Relaxed crystal structures

ScHfB4 (P6/mmm), relaxed in r2SCAN:
{"group": "P6/mmm", "cell": {"a": 3.137, "c": 7.014}, "sites": [["Sc", "1a", 0, 0, 0], ["Hf", "1b", 0, 0, 0.5], ["B", "4h", "1/3", "2/3", 0.2519]]}

Sc2HfB4N (R-3m), relaxed in r2SCAN:
{"group": "R-3m", "cell": {"a": 3.141, "c": 28.993}, "sites": [["Hf", "3a", 0, 0, 0], ["Sc", "6c", 0, 0, 0.1229], ["B", "6c", 0, 0, 0.2729], ["B", "6c", 0, 0, 0.3924], ["N", "3b", 0, 0, 0.5]]}

Sc2HfB4O (R-3m), relaxed in r2SCAN:
{"group": "R-3m", "cell": {"a": 3.125, "c": 29.017}, "sites": [["Hf", "3a", 0, 0, 0], ["Sc", "6c", 0, 0, 0.1197], ["B", "6c", 0, 0, 0.2716], ["B", "6c", 0, 0, 0.3926], ["O", "3b", 0, 0, 0.5]]}

ScHfB4 (P6/mmm), relaxed in r2SCAN:
{"group": "P6/mmm", "cell": {"a": 3.138, "c": 14.017}, "sites": [["Sc", "2e", 0, 0, 0.1254], ["Hf", "2e", 0, 0, 0.3767], ["B", "2c", "1/3", "2/3", 0], ["B", "4h", "1/3", "2/3", 0.2517], ["B", "2d", "1/3", "2/3", 0.5]]}

ScHfB4 (Pmma), relaxed in r2SCAN:
{"group": "Pmma", "cell": {"a": 3.135, "b": 3.496, "c": 10.888}, "sites": [["Sc", "2e", 0.25, 0, 0.1253], ["Hf", "2e", 0.25, 0, 0.6249], ["B", "2f", 0.25, 0.5, 0.2911], ["B", "2f", 0.25, 0.5, 0.9587], ["B", "2f", 0.25, 0.5, 0.7924], ["B", "2f", 0.25, 0.5, 0.4582]]}

Sc2HfB6 (P6/mmm), relaxed in r2SCAN:
{"group": "P6/mmm", "cell": {"a": 3.138, "c": 10.545}, "sites": [["Hf", "1a", 0, 0, 0], ["Sc", "2e", 0, 0, 0.3334], ["B", "4h", "1/3", "2/3", 0.1651], ["B", "2d", "1/3", "2/3", 0.5]]}

ScHfB4 (Immm), relaxed in PBEsol:
{"group": "Immm", "cell": {"a": 3.125, "b": 5.415, "c": 6.915}, "sites": [["Sc", "2a", 0, 0, 0], ["Hf", "2c", 0.5, 0.5, 0], ["B", "8l", 0, 0.3334, 0.2504]]}

ScHfB4 (C2/m), relaxed in PBEsol:
{"group": "C2/m", "cell": {"a": 8.786, "b": 3.125, "c": 8.793, "beta": 103.97}, "sites": [["Sc", "4i", 0.8741, 0, 0.1251], ["Hf", "4i", 0.6237, 0, 0.3752], ["B", "4i", 0.165, 0, 0.1665], ["B", "4i", 0.9161, 0, 0.416], ["B", "4i", 0.6677, 0, 0.6677], ["B", "4i", 0.4178, 0, 0.9162]]}

ScHfCu4 (P4/mmm), relaxed in PBEsol:
{"group": "P4/mmm", "cell": {"a": 3.254, "c": 8.257}, "sites": [["Sc", "1a", 0, 0, 0], ["Hf", "1d", 0.5, 0.5, 0.5], ["Cu", "2g", 0, 0, 0.3245], ["Cu", "2h", 0.5, 0.5, 0.1746]]}

Sc2HfAu6 (I4/mmm), relaxed in PBEsol:
{"group": "I4/mmm", "cell": {"a": 3.514, "c": 26.036}, "sites": [["Hf", "2a", 0, 0, 0], ["Sc", "4e", 0, 0, 0.3328], ["Au", "4e", 0, 0, 0.1115], ["Au", "4e", 0, 0, 0.2212], ["Au", "4e", 0, 0, 0.4449]]}

ScHfAu4 (C2/m), relaxed in PBEsol:
{"group": "C2/m", "cell": {"a": 9.344, "b": 3.515, "c": 7.057, "beta": 112.22}, "sites": [["Sc", "2a", 0, 0, 0], ["Hf", "2c", 0, 0, 0.5], ["Au", "4i", 0.3338, 0, 0.1689], ["Au", "4i", 0.335, 0, 0.6656]]}
